Relaxed structures from a DFT study of the reaction H* + Br* → HBr(g) (recombinative desorption) at the two atoms of one dimer (Si-H and Ge-Br) on otherwise H-covered Si(001)-2×1

They can include metastable forms and reference structures, such as a clean host or a free molecule. Learned potentials proposed many of the starting structures, and made any amorphous part.

A slab (BrGeH47Si111), relaxed in r2SCAN+rVV10 with the first 64 atoms held:
160
Lattice="15.3748 0 0 0 15.3748 0 0 0 25" pbc="T T F"
H 1.922 0.789 6
H 5.766 0.789 6
H 9.609 0.789 6
H 13.453 0.789 6
H 1.922 3.055 6
H 5.766 3.055 6
H 9.609 3.055 6
H 13.453 3.055 6
H 1.922 4.633 6
H 5.766 4.633 6
H 9.609 4.633 6
H 13.453 4.633 6
H 1.922 6.899 6
H 5.766 6.899 6
H 9.609 6.899 6
H 13.453 6.899 6
H 1.922 8.476 6
H 5.766 8.476 6
H 9.609 8.476 6
H 13.453 8.476 6
H 1.922 10.742 6
H 5.766 10.742 6
H 9.609 10.742 6
H 13.453 10.742 6
H 1.922 12.32 6
H 5.766 12.32 6
H 9.609 12.32 6
H 13.453 12.32 6
H 1.922 14.586 6
H 5.766 14.586 6
H 9.609 14.586 6
H 13.453 14.586 6
Si 1.922 1.922 6.968
Si 5.766 1.922 6.968
Si 9.609 1.922 6.968
Si 13.453 1.922 6.968
Si 1.922 5.766 6.968
Si 5.766 5.766 6.968
Si 9.609 5.766 6.968
Si 13.453 5.766 6.968
Si 1.922 9.609 6.968
Si 5.766 9.609 6.968
Si 9.609 9.609 6.968
Si 13.453 9.609 6.968
Si 1.922 13.453 6.968
Si 5.766 13.453 6.968
Si 9.609 13.453 6.968
Si 13.453 13.453 6.968
Si 0 1.922 8.327
Si 3.844 1.922 8.327
Si 7.687 1.922 8.327
Si 11.531 1.922 8.327
Si 0 5.766 8.327
Si 3.844 5.766 8.327
Si 7.687 5.766 8.327
Si 11.531 5.766 8.327
Si 0 9.609 8.327
Si 3.844 9.609 8.327
Si 7.687 9.609 8.327
Si 11.531 9.609 8.327
Si 0 13.453 8.327
Si 3.844 13.453 8.327
Si 7.687 13.453 8.327
Si 11.531 13.453 8.327
Si 3.877 0 9.684
Si 7.654 0 9.684
Si 11.564 0 9.684
Si 15.342 0 9.684
Si 3.875 3.843 9.683
Si 7.653 3.843 9.683
Si 11.563 3.844 9.685
Si 15.344 3.843 9.682
Si 3.877 7.687 9.685
Si 7.655 7.687 9.686
Si 11.564 7.687 9.684
Si 15.343 7.687 9.684
Si 3.875 11.531 9.683
Si 7.653 11.531 9.683
Si 11.563 11.53 9.685
Si 15.344 11.532 9.682
Si 1.922 0 10.959
Si 9.609 0 10.958
Si 1.922 3.844 10.959
Si 9.606 3.842 10.958
Si 1.922 7.687 10.96
Si 9.611 7.687 10.961
Si 1.922 11.531 10.959
Si 9.607 11.532 10.958
Si 5.765 0 11.127
Si 13.453 0 11.126
Si 5.764 3.842 11.124
Si 13.457 3.839 11.122
Si 5.766 7.687 11.128
Si 13.453 7.687 11.126
Si 5.764 11.533 11.124
Si 13.457 11.535 11.121
Si 1.922 1.922 12.274
Si 9.608 1.921 12.275
Si 1.921 5.765 12.275
Si 9.604 5.765 12.277
Si 1.921 9.609 12.275
Si 9.604 9.61 12.277
Si 1.922 13.453 12.275
Si 9.609 13.454 12.275
Si 5.765 1.922 12.528
Si 13.454 1.921 12.528
Si 5.761 5.762 12.526
Si 13.466 5.76 12.521
Si 5.761 9.613 12.526
Si 13.466 9.615 12.521
Si 5.765 13.453 12.528
Si 13.454 13.454 12.528
Si 11.436 5.717 13.748
Si 11.436 9.657 13.748
Si 0.11 1.922 13.768
Si 3.734 1.922 13.768
Si 7.796 1.922 13.768
Si 11.422 1.917 13.767
Si 0.112 5.766 13.773
Si 3.733 5.765 13.769
Si 7.788 5.759 13.772
Si 0.113 9.609 13.773
Si 3.733 9.61 13.769
Si 7.788 9.616 13.771
Si 0.11 13.453 13.769
Si 3.734 13.453 13.768
Si 7.796 13.453 13.768
Si 11.422 13.457 13.767
Ge 10.801 7.687 14.949
Si 0.718 0 14.988
Si 3.126 0 14.988
Si 8.405 0 14.988
Si 10.813 0 14.988
Si 0.717 3.842 14.991
Si 3.125 3.843 14.989
Si 8.406 3.84 14.994
Si 10.814 3.828 14.998
Si 0.715 7.687 14.995
Si 3.124 7.687 14.988
Si 8.348 7.687 14.995
Si 0.717 11.532 14.991
Si 3.126 11.532 14.989
Si 8.406 11.535 14.993
Si 10.814 11.546 14.998
H 0.182 0 16.381
H 3.662 0.001 16.381
H 7.869 -0.001 16.381
H 11.351 0 16.38
H 0.181 3.842 16.383
H 3.664 3.843 16.381
H 7.869 3.839 16.386
H 11.361 3.84 16.385
H 0.183 7.687 16.388
H 3.665 7.688 16.379
H 7.859 7.687 16.404
H 0.181 11.532 16.384
H 3.664 11.532 16.381
H 7.868 11.535 16.385
H 11.36 11.535 16.385
Br 11.697 7.687 17.12
